Relaxed surfaces of LaBiMnO6 (P-31c)

Miller indices refer to the conventional cell with roughly a = 5.3 Å, c = 10.2 Å. A slab's termination, or an adsorbate's site, needn't be the most stable one. Unless it was free, the lattice is the bulk crystal's, which may come from another functional.

A (10-12) slab (8 Bi, 8 La, 8 Mn and 48 O atoms), relaxed in r2SCAN:
72
Lattice="5.2669 0 0 0 13.8194 0 0 0 28.3687" pbc="T T F"
O 4.091 13.744 7.911
O 1.659 7.02 7.96
O 0.644 4.024 8.11
O 3.397 11.176 8.242
Bi 0.059 5.88 8.614
O 1.815 0.706 8.7
O 4.178 7.669 8.693
Mn 2.764 12.742 8.686
La 5.134 9.952 9.037
La 2.552 2.965 9.062
O 3.411 5.275 9.236
O 1.067 12.048 9.217
Bi 0.048 0.061 9.546
Mn 2.62 7.01 9.545
O 2.013 8.788 9.881
O 4.571 1.981 10.138
O 3.523 12.889 10.308
O 1.093 6.155 10.384
O 1.611 2.954 11.196
O 3.415 7.102 11.308
O 4.513 9.955 11.312
O 0.718 0.327 11.538
Bi 2.696 9.008 11.839
Mn 0.042 2.064 11.862
O 4.481 3.783 12.142
O 1.631 10.775 12.293
La 5.243 6.122 12.567
La 2.625 13.004 12.582
O 3.792 1.341 12.741
O 0.968 8.328 12.821
Bi 2.692 3.118 13.006
Mn 0.067 9.988 13.039
O 4.584 11.702 13.364
O 0.96 2.069 13.544
O 1.957 5.009 13.529
O 3.798 9.03 13.629
O 4.102 6.024 14.74
O 0.677 10.046 14.84
O 1.674 12.986 14.825
O 3.316 3.353 15.004
Mn 2.567 5.067 15.33
Bi 5.209 11.937 15.363
O 1.666 6.727 15.548
O 4.108 13.714 15.628
La 0.008 2.051 15.787
La 2.657 8.933 15.802
O 1.003 4.28 16.076
O 3.419 11.272 16.227
Bi 5.205 6.047 16.529
Mn 2.592 12.99 16.506
O 1.915 0.908 16.83
O 3.387 5.1 17.057
O 4.485 7.953 17.061
O 1.023 12.101 17.173
O 1.541 8.9 17.985
O 4.377 2.166 18.061
O 3.329 13.074 18.23
O 0.621 6.267 18.488
Bi 2.585 1.174 18.823
Mn 0.014 8.045 18.823
O 4.489 9.78 19.133
O 1.567 3.007 19.152
La 2.766 5.103 19.331
La 0.082 12.09 19.307
O 0.819 0.529 19.669
Mn 5.136 2.313 19.683
O 3.722 7.386 19.676
Bi 2.574 9.174 19.754
O 4.504 3.879 20.127
O 1.989 11.031 20.259
O 0.974 8.035 20.409
O 3.81 1.311 20.458

A (2-1-12) slab (12 Bi, 12 La, 12 Mn and 72 O atoms, net moment 0.3 μB), relaxed in r2SCAN with the first 50 atoms held:
108
Lattice="9.1225 0 0 0 11.6403 0 0 0 29.9164" pbc="T T F"
O 2.941 2.875 12.316
O 1.62 8.695 12.316
O 6.311 2.773 12.517
O 4.431 5.234 12.548
O 7.372 8.593 12.517
O 0.13 11.054 12.548
La 4.561 1.054 12.61
La 0 6.874 12.61
O 8.993 2.694 12.671
O 1.75 5.155 12.703
O 4.691 8.515 12.671
O 2.811 10.975 12.703
O 7.502 5.054 12.903
O 6.182 10.874 12.903
Bi 1.52 3.368 13.784
Mn 7.602 3.368 13.784
Bi 3.041 9.188 13.784
Mn 6.082 9.188 13.784
O 7.502 1.683 14.665
O 6.182 7.503 14.665
O 1.75 1.581 14.865
O 8.993 4.042 14.897
O 2.811 7.401 14.865
O 4.691 9.862 14.897
O 4.431 1.503 15.02
La 4.561 5.683 14.958
O 0.13 7.323 15.02
La 0 11.503 14.958
O 6.311 3.964 15.051
O 7.372 9.784 15.051
O 2.941 3.862 15.252
O 1.62 9.682 15.252
Mn 3.041 2.177 16.132
Bi 6.082 2.177 16.132
Mn 1.52 7.997 16.132
Bi 7.602 7.997 16.132
O 2.941 0.491 17.013
O 1.62 6.312 17.013
O 6.311 0.39 17.214
O 4.431 2.85 17.245
O 7.372 6.21 17.214
O 0.13 8.671 17.245
La 0 4.491 17.307
La 4.561 10.311 17.307
O 8.993 0.311 17.368
O 1.75 2.772 17.399
O 4.691 6.132 17.368
O 2.811 8.592 17.399
O 7.502 2.67 17.6
O 6.182 8.491 17.6
O 6.687 3.173 7.281
O 6.997 8.993 7.281
O 8.008 5.648 7.749
O 5.676 11.468 7.749
Mn 7.845 4.027 8.085
Mn 5.839 9.847 8.085
O 0.222 3.285 8.164
O 4.339 9.105 8.164
Bi 1.621 5.39 8.914
Bi 2.94 11.21 8.914
La 5.769 1.821 9.089
La 7.914 7.642 9.089
O 7.384 3.632 9.78
O 6.3 9.452 9.78
O 4.231 0.557 10.195
O 1.855 3.803 10.204
O 0.331 6.378 10.195
O 2.707 9.623 10.204
O 1.43 0.187 10.292
O 3.132 6.007 10.292
O 7.367 0.646 10.357
O 4.544 3.675 10.388
O 6.317 6.466 10.357
O 0.017 9.495 10.388
La 0.212 2.109 10.493
La 4.349 7.929 10.493
Mn 3.102 4.488 11.43
Bi 6.114 4.643 11.399
Mn 1.459 10.308 11.43
Bi 7.57 10.463 11.399
Bi 1.476 0.998 18.517
Mn 7.614 0.985 18.539
Bi 3.086 6.818 18.517
Mn 6.07 6.805 18.539
O 6.104 5.132 19.398
O 7.58 10.952 19.398
La 4.556 3.341 19.504
La 0.005 9.161 19.504
O 8.957 1.7 19.552
O 2.779 5.03 19.578
O 4.727 7.52 19.552
O 1.782 10.85 19.578
O 6.294 1.597 19.794
O 0.023 5.003 19.797
O 7.389 7.417 19.794
O 4.538 10.824 19.797
O 2.93 1.584 19.889
O 1.631 7.404 19.889
Mn 1.4 5.769 20.784
Mn 3.162 11.589 20.784
Bi 7.544 5.707 21.008
Bi 6.139 11.527 21.008
O 4.3 0.749 21.851
O 0.261 6.569 21.851
O 1.994 4.47 22.108
O 2.567 10.291 22.108
O 2.737 5.52 22.25
O 1.824 11.34 22.25

A (10-13) slab (16 Bi, 16 La, 16 Mn and 96 O atoms), relaxed in r2SCAN with the first 54 atoms held:
144
Lattice="10.5337 0 0 -2.6334 17.1755 0 0 0 27.6894" pbc="T T F"
O 4.181 2.747 11.877
O 9.448 2.747 11.877
O -0.688 10.912 12.197
O 4.579 10.912 12.197
Mn 0 12.687 12.237
Mn 5.267 12.687 12.237
O 0.861 14.383 12.336
O 6.127 14.383 12.336
La 0 16.679 12.466
La 5.267 16.679 12.466
O 1.773 1.798 12.596
O 7.04 1.798 12.596
Mn 2.633 3.494 12.696
Mn 7.9 3.494 12.696
O 3.321 5.269 12.735
O 8.588 5.269 12.735
O -1.548 13.435 13.056
O 3.719 13.435 13.056
O 1.773 9.414 13.333
O 7.04 9.414 13.333
Bi 0 2.283 13.615
Bi 5.267 2.283 13.615
O 1.085 4.082 13.636
O 6.352 4.082 13.636
O 4.579 0.301 13.733
O 9.846 0.301 13.733
La 0 6.274 13.845
La 5.267 6.274 13.845
O 0.688 12.247 13.957
O 5.954 12.247 13.957
O -1.085 8.466 14.053
O 4.181 8.466 14.053
Bi 0 10.265 14.074
Bi 5.267 10.265 14.074
O 3.494 3.133 14.356
O 8.761 3.133 14.356
O -1.085 16.289 14.633
O 4.181 16.289 14.633
O 1.946 7.278 14.954
O 7.213 7.278 14.954
Mn 2.633 9.054 14.993
Mn 7.9 9.054 14.993
O 3.494 10.749 15.093
O 8.761 10.749 15.093
La 2.633 13.045 15.223
La 7.9 13.045 15.223
O 1.773 15.34 15.353
O 7.04 15.34 15.353
O 0.688 1.635 15.492
O 5.954 1.635 15.492
Mn 2.633 17.036 15.453
Mn 7.9 17.036 15.453
O 1.085 9.801 15.813
O 6.352 9.801 15.813
O 1.764 16.748 7.814
O 6.915 16.765 7.848
O 4.228 16.119 8.255
O -1.201 15.903 8.42
O 8.663 2.578 8.536
O 3.188 2.309 8.642
Bi 2.681 0.353 8.668
Bi 8.024 0.696 8.688
La 5.044 14.117 8.717
O 1.518 6.384 9.225
O 6.8 6.449 9.201
O 2.464 14.509 9.24
Mn 2.693 16.379 9.341
O 7.126 14.589 9.425
Mn 7.88 16.394 9.417
O 6.113 1.028 9.469
O 0.797 0.911 9.554
La 0.054 3.196 9.804
La 5.077 3.189 9.779
O 4.512 5.507 9.846
O -0.754 5.457 9.879
O 0.754 8.853 9.984
O 6.05 8.907 9.97
Mn 5.462 7.275 10.138
Mn 0.165 7.22 10.158
O 1.154 16.903 10.338
O 6.315 17.112 10.36
O -0.864 12.973 10.626
O 4.397 12.981 10.565
Bi 7.979 5.891 10.788
Bi 2.745 5.963 10.81
O 3.768 7.815 10.858
O 9.022 7.753 10.871
O 7.172 3.936 11.003
O 2.006 3.959 10.987
O 3.535 15.856 11.042
La 2.458 9.835 11.148
O -1.916 15.89 11.134
La 7.795 9.824 11.156
O 1.584 12.108 11.294
O 6.81 12.105 11.256
Bi 2.611 13.934 11.282
Bi 7.95 13.898 11.286
O 0.978 6.841 11.718
O 6.237 6.848 11.699
O 4.289 5.706 15.971
O 9.563 5.699 15.99
O 3.683 0.44 16.396
O 8.991 0.443 16.434
Bi 0.022 15.789 16.407
Bi 5.217 15.825 16.404
La 2.809 2.713 16.541
La 8.005 2.723 16.533
O 4.549 13.833 16.555
O -0.902 13.867 16.648
O 3.261 8.588 16.702
O 8.628 8.612 16.686
O 1.499 4.732 16.831
O 6.779 4.795 16.818
Bi 2.522 6.585 16.88
Bi 7.822 6.657 16.902
O -1.764 16.742 17.124
O 3.497 16.75 17.064
O 6.852 12.612 17.33
O 1.479 12.82 17.351
Mn 5.102 5.327 17.531
Mn -0.195 5.272 17.551
O 9.751 3.641 17.719
O 4.513 3.694 17.705
O 0.755 7.04 17.843
O 6.021 7.091 17.811
La 0.19 9.359 17.91
La 5.213 9.351 17.885
O 4.47 11.636 18.135
O -0.846 11.52 18.221
Mn -0.06 13.344 18.349
Mn 5.288 13.329 18.272
O 6.041 15.134 18.264
O 0.17 15.214 18.45
O 9.001 6.099 18.489
O 3.749 6.164 18.464
O 2.078 10.238 19.047
Bi 7.777 11.851 19.001
Bi 2.585 12.195 19.021
La 8.123 15.606 18.973
O 7.137 9.969 19.153
O 3.835 13.82 19.269
O -1.595 13.604 19.434
O 6.252 12.959 19.841
O 0.869 12.975 19.876

A (11-24) slab (12 Bi, 12 La, 12 Mn and 72 O atoms), relaxed in r2SCAN with the first 36 atoms held:
108
Lattice="9.1225 0 0 0 14.789 0 0 0 25.4902" pbc="T T F"
O 4.691 3.086 11.517
O 4.431 10.481 11.517
O 7.372 3.21 11.638
O 1.75 10.604 11.638
O 1.62 0.273 11.846
Bi 3.041 1.822 11.821
Mn 6.082 1.822 11.821
O 1.62 3.37 11.796
La 4.561 5.519 11.821
O 7.502 7.668 11.846
Mn 3.041 9.216 11.821
Bi 6.082 9.216 11.821
O 7.502 10.764 11.796
La 4.561 12.913 11.821
O 7.372 0.433 12.003
O 1.75 7.828 12.003
O 4.691 0.557 12.125
O 4.431 7.951 12.125
O 0.13 4.962 13.365
O 8.993 12.357 13.365
O 2.811 5.085 13.487
O 6.311 12.48 13.487
O 6.182 5.246 13.645
O 2.941 12.64 13.645
La 0 0 13.669
O 6.182 2.149 13.694
Mn 1.52 3.697 13.669
Bi 7.602 3.697 13.669
La 0 7.395 13.669
O 2.941 9.543 13.694
Bi 1.52 11.092 13.669
Mn 7.602 11.092 13.669
O 2.811 2.309 13.852
O 6.311 9.704 13.852
O 0.13 2.432 13.973
O 8.993 9.827 13.973
O 4.544 6.596 7.664
O 4.578 13.99 7.664
O 2.085 7.018 8.01
O 7.037 14.413 8.01
O 7.433 6.947 8.118
O 1.689 14.341 8.118
O 7.272 3.699 8.172
O 4.371 4.053 8.176
Bi 6.118 5.331 8.181
O 1.85 11.093 8.172
O 4.752 11.448 8.177
Bi 3.005 12.725 8.181
La 4.707 1.615 8.328
O 1.698 4.321 8.297
Mn 3.017 5.432 8.276
La 4.415 9.01 8.328
O 7.425 11.716 8.297
Mn 6.106 12.826 8.276
O 0.207 1.2 9.648
O 8.915 8.594 9.648
O 2.914 1.3 9.758
La 0.031 3.629 9.785
O 6.208 8.695 9.758
La 9.091 11.024 9.785
Mn 7.547 7.298 9.927
Mn 1.576 14.693 9.927
O 6.199 1.485 9.972
O 3.004 5.798 10.041
Bi 1.443 7.338 9.957
O 2.923 8.879 9.972
O 6.118 13.193 10.041
Bi 7.68 14.733 9.957
O 6.242 5.918 10.169
O 8.942 6.045 10.245
O 2.881 13.312 10.169
O 0.18 13.439 10.245
O 4.742 6.869 15.245
O 4.381 14.263 15.245
O 7.442 6.995 15.321
O 1.68 14.39 15.321
O 1.557 7.115 15.45
O 7.566 14.51 15.45
O 1.638 4.034 15.518
Bi 3.119 5.575 15.533
O 7.484 11.429 15.518
Bi 6.004 12.97 15.533
Mn 6.137 5.615 15.563
Mn 2.985 13.01 15.563
La 4.593 1.89 15.706
O 7.475 4.219 15.733
La 4.53 9.284 15.706
O 1.647 11.614 15.733
O 4.769 4.319 15.842
O 4.354 11.713 15.842
Mn 7.578 0.087 17.214
O 6.259 1.198 17.193
La 0.146 3.903 17.162
Mn 1.544 7.482 17.214
O 2.863 8.593 17.193
La 8.976 11.298 17.163
Bi 1.556 0.188 17.309
O 8.932 1.465 17.314
O 2.711 1.82 17.318
Bi 7.566 7.583 17.309
O 0.19 8.86 17.314
O 6.411 9.214 17.318
O 6.25 5.966 17.372
O 2.872 13.361 17.372
O 2.476 5.896 17.481
O 6.647 13.289 17.481
O 0.017 6.318 17.826
O 9.106 13.712 17.826
